Relaxed point defects in Hf2NbC2 (C2/c)

Each is one defect in a periodic cell, named by the atoms that it adds and removes. Nearby atoms may have rearranged, and its site needn't be the most stable one. Unless it was free, the lattice is the bulk crystal's, which may come from another functional.

One interstitial C atom (C29Hf28Nb14), relaxed in r2SCAN with the lattice free:
71
Lattice="0.0036 -9.8063 0.0115 -0.6992 4.891 10.5448 -10.7817 19.598 15.8017" pbc="T T T"
Nb -0.42 -5.496 1.321
Hf -0.442 -2.414 1.31
Hf -0.414 0.745 1.325
Hf -1.324 2.438 3.948
Nb -1.284 -4.296 3.954
Hf -1.272 -0.713 3.952
C -3.089 5.724 5.245
C -0.377 -5.717 5.281
C -3.134 -0.816 5.259
Hf -2.149 -2.421 6.58
Hf -2.174 0.735 6.59
Nb -2.177 4.307 6.582
C -1.23 -4.084 7.911
C -1.176 -0.811 7.901
C -4.019 0.819 7.908
C -3.964 4.092 7.897
Hf -3.02 -0.726 9.219
Hf -3.046 2.429 9.229
Hf -5.803 4.163 9.213
Nb -3.021 5.508 9.215
Hf -5.848 7.337 9.241
Nb -5.807 10.431 9.199
C -2.061 0.824 10.549
C -4.818 5.726 10.527
C -4.876 8.992 10.518
C -2.11 4.09 10.552
Hf -6.705 5.687 11.83
Hf -3.874 7.376 11.849
Nb -6.734 9.101 11.776
Hf -6.686 12.272 11.849
Hf -3.923 0.721 11.857
Nb -3.911 4.304 11.854
C -2.918 -0.823 13.175
C -5.688 4.075 13.18
C -2.976 5.722 13.178
C -8.5 8.992 13.18
C -5.763 10.613 13.171
C -8.553 15.524 13.172
Hf -4.753 2.422 14.499
Nb -4.775 5.504 14.488
Hf -7.562 7.324 14.521
Hf -4.784 9.069 14.472
Nb -7.553 10.395 14.468
Hf -7.553 13.978 14.474
C -6.572 5.72 15.809
C -6.629 8.986 15.807
C -9.347 10.62 15.803
C -9.404 13.886 15.801
Nb -5.637 4.292 17.12
Hf -5.642 7.373 17.121
Nb -8.423 9.211 17.142
Hf -5.629 10.536 17.114
Hf -8.414 12.282 17.089
Hf -8.428 15.435 17.125
C -7.477 10.614 18.43
C -7.428 13.889 18.427
C -10.289 15.531 18.43
C -10.217 18.8 18.428
Nb -9.243 10.505 19.834
Hf -9.271 13.919 19.78
Hf -9.294 17.14 19.75
C -8.359 8.997 21.09
C -8.338 12.249 21.078
C -8.317 15.5 21.065
C -11.105 20.42 21.081
Hf -10.128 12.269 22.37
Hf -10.174 15.443 22.397
Nb -10.174 18.981 22.4
Hf -11.046 13.961 25.041
Hf -11.034 17.124 25.034
Nb -11.039 20.205 25.035
